Relaxed structures from a DFT study of an O vacancy near the interface of monoclinic HfO2(001) on amorphous SiO2

They can include metastable forms and reference structures, such as a clean host or a free molecule. Learned potentials proposed many of the starting structures, and made any amorphous part.

A reaction's end (HHf50O177Si39, charge +1), relaxed in r2SCAN:
267
Lattice="11.4649 0 0 0.1224 11.5557 0 0 0 26.6217" pbc="T T T"
O 10.499 1.837 0.09
O 0.525 4.055 0.084
O 1.09 6.681 0.11
O 2.894 8.581 0.143
O 7.889 8.805 0.108
O 3.466 11.312 0.103
O 6.178 4.351 0.206
O 2.786 2.286 0.535
O 9.665 5.306 0.516
O 0.6 9.28 0.519
O 7.447 0.248 0.628
Hf 5.681 11.392 0.673
Hf 9.989 9.001 0.98
Hf 3.758 6.861 1.052
Hf 0.765 2.225 1.241
Hf 7.878 4.527 1.244
Hf 9.139 0.767 1.386
Hf 4.65 3.16 1.462
Hf 0.176 5.591 1.586
Hf 2.39 10.082 1.569
Hf 6.754 7.97 1.658
O 1.189 0.301 1.776
O 8.319 2.702 1.755
O 3.696 4.96 1.787
O 5.818 9.691 1.852
O 10.637 7.347 1.992
O 5.439 1.426 2.372
O 7.741 6.151 2.436
O 10.127 10.678 2.397
O 0.93 3.763 2.559
O 3.287 8.346 2.602
O 10.801 1.742 2.732
O 6.295 3.989 2.728
O 8.605 8.649 2.712
O 3.85 10.944 2.795
O 1.658 6.263 2.856
O 3.526 2.851 3.205
O 10.295 5.095 3.191
O 8.14 0.56 3.264
O 1.241 9.731 3.282
O 5.876 7.564 3.457
Hf 0.206 0 3.667
Hf 7.138 2.281 3.676
Hf 2.597 4.635 3.736
Hf 9.497 6.973 3.71
Hf 4.826 9.35 3.773
Hf 3.965 1.032 4.051
Hf 8.665 10.29 4.091
Hf 10.852 3.357 4.158
Hf 6.306 5.658 4.164
Hf 1.763 7.932 4.159
O 1.931 0.787 4.406
O 6.647 10.027 4.436
O 8.843 3.037 4.48
O 4.321 5.369 4.485
O 11.222 7.542 4.57
O 5.868 1.317 5.027
O 10.546 10.547 5.043
O 1.305 3.642 5.11
O 8.212 5.923 5.089
O 3.654 8.253 5.173
O 11.146 1.47 5.333
O 6.589 3.783 5.348
O 2.073 6.076 5.426
O 8.945 8.385 5.366
O 4.373 10.736 5.354
O 3.589 2.055 5.892
O 10.489 4.385 5.949
O 1.358 8.965 5.932
O 8.277 11.291 5.913
O 5.956 6.59 6.024
Hf 1.583 1.734 6.299
Hf 8.472 4.053 6.342
Hf 6.284 10.954 6.306
Hf 3.932 6.351 6.399
Hf 10.839 8.614 6.357
Hf 9.899 0.412 6.715
Hf 5.316 2.746 6.721
Hf 0.767 5.059 6.807
Hf 7.696 7.34 6.787
Hf 3.105 9.65 6.767
O 2.139 11.445 7.04
O 8.962 2.233 7.115
O 4.375 4.531 7.145
O 6.71 9.116 7.091
O 11.317 6.854 7.238
O 6.206 1.04 7.649
O 10.878 10.27 7.644
O 1.651 3.343 7.715
O 8.573 5.644 7.754
O 4.003 7.946 7.775
O 0.094 1.284 7.948
O 4.781 10.509 7.936
O 7.009 3.62 7.979
O 2.444 5.906 8.048
O 9.346 8.187 8.028
O 8.819 0.076 8.513
O 4.275 2.422 8.534
O 2.007 9.296 8.515
O 11.151 4.701 8.621
O 6.662 7.024 8.671
Hf 7.909 1.869 8.906
Hf 1.084 11.111 8.889
Hf 3.323 4.203 8.991
Hf 5.666 8.8 8.954
Hf 10.227 6.512 9.08
Hf 4.698 0.591 9.294
Hf 0.159 2.887 9.384
Hf 7.098 5.2 9.441
Hf 9.379 9.825 9.366
Hf 2.494 7.548 9.473
O 2.702 0.248 9.67
O 7.39 9.527 9.724
O 9.634 2.433 9.862
O 5.094 4.882 9.864
O 0.527 7.091 9.926
O 6.59 0.836 10.248
O 11.261 10.123 10.206
O 2.026 3.17 10.309
O 8.966 5.371 10.393
O 4.435 7.728 10.396
O 0.458 0.988 10.549
O 7.33 3.287 10.531
O 5.135 10.227 10.517
O 2.833 5.598 10.645
O 9.687 7.916 10.724
O 4.316 1.611 11.074
O 2.113 8.83 11.116
O 8.967 10.952 11.133
O 11.252 3.858 11.262
Hf 2.311 1.204 11.543
O 6.718 6.107 11.515
Hf 9.213 3.618 11.598
Hf 4.711 5.909 11.645
Hf 7.058 10.456 11.609
Hf 0.113 8.243 11.72
Hf 6.13 2.188 11.8
Hf 10.751 11.529 11.841
Hf 3.859 9.459 11.913
Hf 1.555 4.583 12.047
Hf 8.408 7.024 12.39
O 7.527 8.756 12.374
O 3.027 11.136 12.355
O 5.008 3.846 12.492
O 1.463 6.869 12.581
O 10.996 9.825 12.714
O 9.639 1.652 12.794
O 7.212 0.661 12.878
O 2.542 2.881 12.86
O 7.608 3.066 13.049
O 4.013 7.697 13.007
O 0.699 0.652 13.149
O 9.352 4.931 13.094
O 5.46 10.5 13.09
O 10.481 7.065 13.171
O 3.286 5.382 13.282
O 4.777 1.585 13.617
Si 4.001 3.095 13.558
Si 2.718 6.876 13.601
Si 8.251 1.698 13.651
O 0.472 4.77 13.664
Si 10.586 5.58 13.946
Si 5.034 0.034 14.253
O 1.602 9.82 14.266
O 8.066 6.924 14.363
Si 0.84 11.289 14.474
O 3.906 3.529 15.066
O 2.302 7.398 15.078
O 3.934 11.005 15.092
O 10.794 11.031 15.059
O 8.209 1.668 15.273
O 6.146 0.235 15.395
O 10.41 5.401 15.546
Si 1.598 8.79 15.537
O 8.943 9.126 15.531
O 1.538 0.415 15.716
Si 8.216 7.675 15.768
O 11.506 8.627 15.921
Si 10.341 9.771 15.992
Si 6.9 1.375 16.242
Si 2.906 11.11 16.319
O 6.009 2.729 16.439
O 6.755 7.86 16.413
Si 4.62 3.58 16.502
O 2.419 9.592 16.697
O 4.806 5.152 16.815
O 9.026 6.918 16.983
Si 10.252 5.873 17.082
O 3.538 2.964 17.519
O 10.233 10.301 17.499
O 3.434 0.308 17.579
O 0.142 6.597 17.593
O 7.224 0.772 17.706
O 4.565 7.711 17.663
Si 6.075 8.318 17.788
Si 4.194 6.151 17.942
O 6.313 9.905 17.878
O 2.612 5.983 18.094
O 10.012 4.694 18.215
Si 3.09 1.683 18.377
O 1.513 1.693 18.695
Si 7.045 11.076 18.721
Si 1.209 6.368 18.776
Si 10.074 10.562 19.07
O 6.648 7.695 19.192
O 4.931 5.692 19.31
O 10.755 0.351 19.448
O 8.478 10.667 19.379
O 3.99 1.734 19.703
Si 10.718 4.372 19.671
O 0.664 5.169 19.716
O 1.372 7.703 19.656
Si 0.39 1.458 19.843
O 10.767 9.359 19.916
O 5.969 11.391 19.885
O 11.014 2.822 19.97
Si 6.136 6.441 20.07
O 7.37 5.441 20.317
Si 0.749 8.912 20.503
O 1.83 10.131 20.461
Si 4.83 0.785 20.693
O 9.8 4.851 20.923
O 1.189 1.01 21.207
O 5.835 1.712 21.546
Si 8.334 5.009 21.538
O 5.512 6.825 21.536
Si 2.205 11.248 21.588
O 3.812 11.551 21.568
O 5.199 4.191 22.027
O 0.574 8.484 22.065
O 7.744 3.606 22.162
Si 6.248 3.004 22.387
Si 5.058 5.7 22.602
O 8.317 6.197 22.675
O 1.733 10.625 23.035
O 3.593 5.881 23.204
Si 0.783 9.336 23.422
O 6.077 2.493 23.934
O 6.051 5.78 23.897
Si 7.428 6.604 23.974
O 10.812 9.804 23.986
O 7.113 8.158 24.24
O 10.143 0.701 24.333
O 11.343 2.982 24.413
O 1.78 4.769 24.505
O 8.299 10.396 24.504
O 3.555 1.44 24.63
O 1.395 8.416 24.607
Si 3.297 5.234 24.665
O 10.722 5.474 24.753
Si 9.827 10.76 24.809
Si 4.829 2.428 24.932
O 4.2 3.913 25.016
Si 0.373 4.367 25.1
Si 11.12 1.611 25.197
O 8.164 6.008 25.305
Si 7.272 9.406 25.283
O 1.138 1.037 25.682
O 5.943 10.214 25.69
O 3.688 6.241 25.829
Si 9.714 6.223 25.757
Si 2.757 1.077 25.998
H 5.92 4.787 26.001
O 10.108 7.745 25.976
Si 1.397 8.177 26.202
O 5.266 1.895 26.422
O 9.97 10.763 26.435

A reaction's end (HHf50O177Si39, charge +1), relaxed in r2SCAN:
267
Lattice="11.4649 0 0 0.1224 11.5557 0 0 0 26.6217" pbc="T T T"
O 10.515 1.844 0.103
O 0.529 4.105 0.087
O 2.888 8.674 0.102
O 7.907 8.785 0.085
O 3.473 11.344 0.105
O 1.244 6.761 0.235
O 6.171 4.234 0.322
O 2.79 2.314 0.519
O 9.646 5.309 0.521
O 0.584 9.324 0.512
O 7.463 0.219 0.641
Hf 5.684 11.412 0.678
H 5.306 7.084 0.865
Hf 9.997 9.018 0.965
Hf 3.307 6.77 1.089
Hf 0.79 2.236 1.236
Hf 7.793 4.469 1.252
Hf 9.141 0.771 1.401
Hf 4.756 3.196 1.394
Hf 0.091 5.57 1.6
Hf 2.411 10.124 1.556
Hf 6.833 7.997 1.7
O 1.196 0.319 1.781
O 8.313 2.655 1.8
O 3.671 4.914 1.786
O 5.839 9.685 1.86
O 10.628 7.362 2.009
O 5.476 1.436 2.362
O 7.715 6.163 2.429
O 10.132 10.66 2.404
O 0.906 3.786 2.56
O 3.275 8.36 2.576
O 10.819 1.739 2.742
O 8.563 8.654 2.7
O 6.312 3.992 2.829
O 1.733 6.279 2.76
O 3.874 10.954 2.783
O 3.545 2.848 3.224
O 10.309 5.109 3.22
O 8.154 0.544 3.285
O 1.253 9.739 3.278
O 5.833 7.538 3.423
Hf 0.215 0.001 3.671
Hf 7.152 2.271 3.699
Hf 2.623 4.596 3.723
Hf 9.489 6.968 3.724
Hf 4.828 9.346 3.761
Hf 3.977 1.051 4.04
Hf 8.668 10.297 4.111
Hf 10.86 3.336 4.176
Hf 6.31 5.657 4.18
Hf 1.764 7.941 4.153
O 1.941 0.781 4.41
O 6.651 9.999 4.446
O 8.857 3.03 4.504
O 4.322 5.36 4.492
O 11.226 7.535 4.561
O 5.87 1.304 5.035
O 10.55 10.546 5.05
O 1.315 3.625 5.108
O 8.216 5.922 5.097
O 3.647 8.245 5.157
O 11.153 1.466 5.34
O 6.603 3.777 5.392
O 2.059 6.072 5.397
O 8.952 8.378 5.359
O 4.376 10.72 5.351
O 3.598 2.043 5.904
O 1.359 8.963 5.923
O 8.276 11.288 5.921
O 10.497 4.381 5.956
O 5.951 6.601 6.029
Hf 1.595 1.727 6.303
Hf 6.276 10.949 6.31
Hf 8.479 4.043 6.362
Hf 3.924 6.345 6.39
Hf 10.845 8.61 6.358
Hf 9.904 0.407 6.725
Hf 5.321 2.742 6.732
Hf 0.773 5.055 6.803
Hf 7.695 7.337 6.797
Hf 3.11 9.646 6.762
O 2.142 11.436 7.042
O 8.97 2.226 7.13
O 4.377 4.53 7.147
O 6.718 9.115 7.099
O 11.32 6.85 7.234
O 10.882 10.262 7.646
O 6.209 1.032 7.657
O 1.654 3.34 7.714
O 8.574 5.643 7.762
O 4.005 7.943 7.767
O 4.78 10.505 7.935
O 0.099 1.277 7.951
O 7.018 3.612 8.001
O 2.443 5.905 8.037
O 9.348 8.183 8.025
O 8.824 0.069 8.518
O 4.279 2.422 8.543
O 2.006 9.288 8.509
O 11.154 4.697 8.621
O 6.664 7.02 8.675
Hf 7.912 1.862 8.919
Hf 1.088 11.104 8.891
Hf 3.324 4.201 8.99
Hf 5.666 8.796 8.956
Hf 10.229 6.506 9.081
Hf 4.701 0.587 9.299
Hf 0.161 2.884 9.385
Hf 9.379 9.817 9.37
Hf 7.099 5.195 9.451
Hf 2.494 7.545 9.47
O 2.705 0.243 9.67
O 7.39 9.524 9.727
O 9.637 2.427 9.87
O 5.094 4.878 9.868
O 0.529 7.088 9.924
O 11.262 10.119 10.207
O 6.591 0.831 10.256
O 2.027 3.167 10.307
O 8.969 5.369 10.399
O 4.435 7.724 10.394
O 0.459 0.983 10.548
O 7.334 3.283 10.543
O 5.135 10.223 10.517
O 2.831 5.596 10.641
O 9.688 7.915 10.72
O 4.316 1.607 11.077
O 2.115 8.831 11.11
O 8.968 10.949 11.135
O 11.253 3.855 11.263
Hf 2.311 1.2 11.543
O 6.716 6.102 11.518
Hf 9.215 3.613 11.606
Hf 4.708 5.906 11.647
Hf 7.059 10.453 11.612
Hf 0.114 8.243 11.718
Hf 6.13 2.184 11.808
Hf 10.751 11.529 11.841
Hf 3.859 9.457 11.914
Hf 1.554 4.582 12.047
Hf 8.409 7.02 12.39
O 7.524 8.75 12.37
O 3.027 11.133 12.356
O 5.005 3.843 12.496
O 1.464 6.87 12.577
O 10.996 9.824 12.711
O 9.639 1.651 12.798
O 7.214 0.658 12.883
O 2.538 2.879 12.854
O 4.012 7.696 13.007
O 0.702 0.653 13.143
O 7.607 3.064 13.058
O 9.352 4.93 13.097
O 5.461 10.497 13.091
O 10.481 7.064 13.167
O 3.283 5.382 13.281
O 4.774 1.58 13.616
Si 3.995 3.088 13.557
Si 2.715 6.877 13.602
Si 8.251 1.696 13.659
O 0.473 4.772 13.663
Si 10.587 5.581 13.946
Si 5.033 0.031 14.256
O 1.6 9.821 14.263
O 8.066 6.925 14.36
Si 0.84 11.292 14.469
O 10.791 11.039 15.047
O 3.883 3.514 15.064
O 2.294 7.401 15.076
O 3.933 10.999 15.092
O 8.207 1.668 15.28
O 6.143 0.238 15.397
O 10.407 5.405 15.544
Si 1.592 8.794 15.536
O 8.939 9.134 15.518
O 1.538 0.418 15.709
Si 8.213 7.683 15.762
O 11.499 8.637 15.918
Si 10.335 9.782 15.983
Si 6.893 1.382 16.243
Si 2.903 11.112 16.318
O 6 2.737 16.427
O 6.752 7.874 16.401
Si 4.608 3.584 16.494
O 2.411 9.597 16.696
O 4.789 5.161 16.781
O 9.025 6.93 16.977
Si 10.248 5.882 17.079
O 3.533 2.972 17.521
O 10.221 10.322 17.485
O 3.428 0.316 17.574
O 0.142 6.604 17.583
O 4.557 7.72 17.64
O 7.209 0.787 17.711
Si 6.065 8.334 17.773
Si 4.193 6.158 17.918
O 6.298 9.921 17.862
O 2.611 5.989 18.086
O 10.008 4.704 18.21
Si 3.08 1.69 18.374
O 1.502 1.697 18.687
Si 7.029 11.084 18.719
Si 1.208 6.374 18.767
Si 10.061 10.574 19.058
O 6.636 7.716 19.178
O 4.947 5.689 19.27
O 10.74 0.363 19.442
O 8.465 10.671 19.369
O 1.369 7.713 19.642
O 3.974 1.737 19.702
Si 10.713 4.384 19.667
O 0.662 5.177 19.708
Si 0.379 1.466 19.836
O 10.761 9.367 19.893
O 5.954 11.392 19.885
O 11.009 2.833 19.966
Si 6.127 6.456 20.051
O 7.372 5.476 20.309
Si 0.741 8.921 20.483
O 1.823 10.139 20.453
Si 4.821 0.795 20.693
O 9.798 4.868 20.916
O 1.177 1.016 21.2
O 5.831 1.732 21.526
Si 8.331 5.035 21.53
O 5.47 6.842 21.498
O 3.679 0.004 21.569
Si 2.196 11.256 21.581
O 5.183 4.21 22.005
O 0.55 8.491 22.044
O 7.734 3.63 22.141
Si 6.238 3.028 22.37
Si 5.043 5.721 22.582
O 8.328 6.221 22.668
O 1.712 10.627 23.025
O 3.588 5.903 23.211
Si 0.752 9.344 23.397
O 6.081 2.505 23.91
O 6.049 5.81 23.851
Si 7.419 6.621 23.958
O 10.784 9.812 23.968
O 7.103 8.181 24.222
O 10.146 0.715 24.337
O 11.341 2.988 24.424
O 1.771 4.79 24.49
O 8.284 10.422 24.503
O 3.559 1.453 24.605
O 1.35 8.41 24.586
Si 3.303 5.236 24.666
O 10.726 5.488 24.76
Si 9.814 10.778 24.799
Si 4.84 2.45 24.914
O 4.174 3.907 24.998
Si 0.375 4.377 25.089
Si 11.128 1.615 25.205
O 8.163 6.065 25.295
Si 7.265 9.416 25.271
O 1.147 1.047 25.683
O 5.94 10.203 25.712
Si 9.7 6.22 25.762
O 3.613 6.237 25.856
Si 2.777 1.108 25.983
O 10.186 7.719 26.009
Si 1.393 8.258 26.181
O 5.264 1.848 26.386
O 9.967 10.766 26.424

A reaction's end (HHf50O177Si39, charge +1), relaxed in r2SCAN:
267
Lattice="11.4649 0 0 0.1224 11.5557 0 0 0 26.6217" pbc="T T T"
O 10.527 1.839 0.091
O 0.515 4.088 0.093
O 2.909 8.627 0.126
O 7.896 8.773 0.101
O 3.47 11.315 0.108
O 1.307 6.697 0.183
O 6.137 4.196 0.281
O 2.781 2.296 0.502
O 9.633 5.296 0.533
O 0.595 9.282 0.53
O 7.461 0.212 0.638
Hf 5.685 11.389 0.69
Hf 9.961 9.001 0.987
Hf 0.787 2.233 1.242
Hf 7.752 4.476 1.232
Hf 3.411 6.844 1.212
Hf 9.137 0.775 1.397
Hf 4.736 3.186 1.397
Hf 0.121 5.579 1.601
Hf 6.676 7.913 1.62
Hf 2.395 10.12 1.567
O 3.624 4.903 1.732
O 1.193 0.313 1.779
O 8.303 2.667 1.783
O 5.817 9.675 1.86
O 10.658 7.355 1.999
O 5.464 1.425 2.361
O 7.699 6.164 2.422
O 10.137 10.675 2.399
O 0.915 3.783 2.559
O 3.262 8.362 2.616
O 10.815 1.747 2.737
O 8.597 8.651 2.7
O 6.293 3.989 2.809
O 1.736 6.289 2.791
O 3.86 10.95 2.793
O 3.546 2.854 3.226
O 10.325 5.119 3.219
O 8.154 0.548 3.278
O 1.249 9.746 3.292
O 5.853 7.562 3.446
Hf 0.201 0.004 3.675
Hf 7.148 2.271 3.688
Hf 2.611 4.595 3.727
Hf 9.469 6.984 3.702
Hf 4.842 9.36 3.776
Hf 3.971 1.05 4.044
Hf 8.667 10.28 4.088
Hf 10.849 3.352 4.169
Hf 6.307 5.661 4.166
Hf 1.742 7.945 4.183
O 1.933 0.791 4.405
O 6.649 10.024 4.443
O 8.849 3.039 4.494
O 4.31 5.387 4.465
O 11.21 7.548 4.566
O 5.867 1.313 5.033
O 10.545 10.543 5.048
O 1.307 3.632 5.108
O 8.211 5.926 5.089
O 3.644 8.258 5.171
O 11.144 1.467 5.337
O 6.593 3.785 5.379
O 2.054 6.077 5.411
O 8.935 8.383 5.363
O 4.376 10.733 5.359
O 3.591 2.047 5.903
O 1.349 8.963 5.945
O 8.277 11.285 5.919
O 10.49 4.379 5.959
O 5.947 6.595 6.028
Hf 1.586 1.731 6.3
Hf 6.283 10.957 6.311
Hf 8.47 4.051 6.353
Hf 3.921 6.354 6.388
Hf 10.826 8.615 6.361
Hf 9.895 0.41 6.719
Hf 5.316 2.747 6.726
Hf 0.765 5.06 6.806
Hf 7.687 7.339 6.79
Hf 3.109 9.653 6.768
O 2.135 11.441 7.04
O 8.959 2.231 7.122
O 4.364 4.532 7.135
O 6.706 9.116 7.094
O 11.31 6.852 7.236
O 10.874 10.268 7.648
O 6.205 1.04 7.656
O 1.648 3.344 7.714
O 8.569 5.646 7.759
O 4.001 7.944 7.773
O 0.094 1.283 7.95
O 4.777 10.51 7.939
O 7.01 3.619 7.994
O 2.439 5.91 8.041
O 9.341 8.188 8.026
O 8.818 0.076 8.518
O 4.276 2.427 8.541
O 2.009 9.297 8.518
O 11.149 4.702 8.625
O 6.659 7.024 8.675
Hf 7.907 1.869 8.914
Hf 1.082 11.11 8.89
Hf 3.318 4.204 8.987
Hf 5.662 8.8 8.956
Hf 10.224 6.511 9.08
Hf 4.697 0.593 9.297
Hf 0.157 2.887 9.384
Hf 7.094 5.2 9.446
Hf 9.376 9.824 9.368
Hf 2.491 7.548 9.471
O 2.7 0.25 9.669
O 7.387 9.529 9.724
O 9.632 2.434 9.865
O 5.089 4.884 9.862
O 0.524 7.094 9.923
O 11.26 10.122 10.208
O 6.588 0.834 10.254
O 2.024 3.17 10.307
O 8.964 5.375 10.401
O 4.432 7.728 10.397
O 0.455 0.987 10.55
O 7.329 3.287 10.539
O 5.132 10.226 10.519
O 2.828 5.598 10.642
O 9.685 7.919 10.721
O 4.314 1.609 11.078
O 2.111 8.832 11.115
O 8.965 10.95 11.136
O 11.25 3.858 11.264
Hf 2.308 1.202 11.542
O 6.712 6.104 11.516
Hf 9.212 3.616 11.602
Hf 4.706 5.909 11.644
Hf 7.056 10.454 11.611
Hf 0.113 8.245 11.719
Hf 6.128 2.186 11.804
Hf 10.748 11.529 11.842
Hf 3.857 9.458 11.914
Hf 1.552 4.583 12.045
Hf 8.409 7.02 12.38
O 7.52 8.749 12.368
O 3.025 11.135 12.356
O 5.003 3.844 12.493
O 1.462 6.87 12.579
O 10.994 9.825 12.715
O 9.637 1.652 12.797
O 7.21 0.659 12.883
O 2.536 2.88 12.855
O 4.011 7.697 13.008
O 0.697 0.653 13.148
O 7.604 3.065 13.055
O 9.351 4.927 13.098
O 5.459 10.496 13.092
O 10.48 7.062 13.164
O 3.283 5.382 13.28
O 4.773 1.581 13.617
Si 3.994 3.089 13.554
Si 2.715 6.876 13.601
Si 8.248 1.697 13.655
O 0.473 4.771 13.664
Si 10.586 5.58 13.944
Si 5.031 0.032 14.254
O 1.601 9.82 14.265
O 8.071 6.922 14.355
Si 0.838 11.29 14.472
O 3.888 3.517 15.063
O 2.298 7.398 15.078
O 3.932 11.002 15.094
O 10.792 11.033 15.058
O 8.206 1.668 15.277
O 6.142 0.234 15.397
O 10.41 5.405 15.545
Si 1.594 8.79 15.535
O 8.941 9.129 15.527
O 1.535 0.416 15.714
Si 8.214 7.676 15.756
O 11.502 8.627 15.918
Si 10.339 9.773 15.989
Si 6.894 1.377 16.241
Si 2.901 11.109 16.319
O 6 2.731 16.434
O 6.748 7.868 16.387
Si 4.609 3.579 16.493
O 2.413 9.593 16.697
O 4.79 5.155 16.787
O 9.017 6.919 16.977
Si 10.246 5.877 17.079
O 3.531 2.967 17.519
O 10.233 10.301 17.497
O 3.425 0.309 17.58
O 0.135 6.603 17.593
O 4.563 7.714 17.65
O 7.215 0.777 17.707
Si 6.074 8.322 17.765
Si 4.191 6.153 17.92
O 6.308 9.907 17.868
O 2.61 5.99 18.09
O 10.008 4.698 18.213
Si 3.081 1.686 18.375
O 1.505 1.697 18.696
Si 7.037 11.076 18.716
Si 1.206 6.371 18.771
Si 10.068 10.564 19.067
O 6.663 7.687 19.157
O 4.944 5.679 19.275
O 10.745 0.355 19.447
O 8.47 10.666 19.373
O 3.98 1.735 19.702
Si 10.716 4.376 19.668
O 0.666 5.167 19.709
O 1.366 7.704 19.655
Si 0.381 1.46 19.842
O 10.759 9.362 19.917
O 5.959 11.386 19.881
O 11.008 2.826 19.973
Si 6.146 6.435 20.032
O 7.373 5.434 20.302
Si 0.742 8.912 20.5
O 1.823 10.131 20.461
Si 4.822 0.784 20.688
O 9.805 4.866 20.922
O 1.181 1.01 21.206
O 5.831 1.716 21.532
Si 8.333 5.005 21.527
O 5.502 6.838 21.485
Si 2.199 11.248 21.587
O 3.805 11.551 21.565
O 5.236 4.206 22.013
O 7.761 3.591 22.142
O 0.567 8.48 22.062
Si 6.263 2.999 22.375
Si 5.063 5.718 22.556
O 8.284 6.186 22.668
O 1.725 10.62 23.033
O 3.572 5.854 23.134
Si 0.77 9.335 23.416
O 6.088 2.491 23.917
O 5.991 5.872 23.887
Si 7.412 6.625 23.968
O 10.802 9.801 23.984
O 7.121 8.186 24.219
O 10.154 0.706 24.337
O 11.412 2.969 24.418
O 8.297 10.414 24.516
O 3.558 1.415 24.597
O 1.742 4.896 24.552
Si 3.293 5.178 24.573
O 1.381 8.407 24.603
O 10.68 5.448 24.76
Si 9.828 10.767 24.813
Si 4.838 2.405 24.91
O 4.14 3.868 24.938
Si 0.351 4.373 25.111
Si 11.149 1.596 25.2
O 8.142 6.043 25.298
Si 7.276 9.412 25.29
O 1.153 0.995 25.668
O 3.78 6.25 25.749
H 4.752 6.403 25.737
O 5.942 10.201 25.704
Si 9.681 6.204 25.78
Si 2.774 1.074 25.982
O 10.176 7.699 26.013
Si 1.406 8.219 26.202
O 5.245 1.828 26.385
O 9.98 10.755 26.436
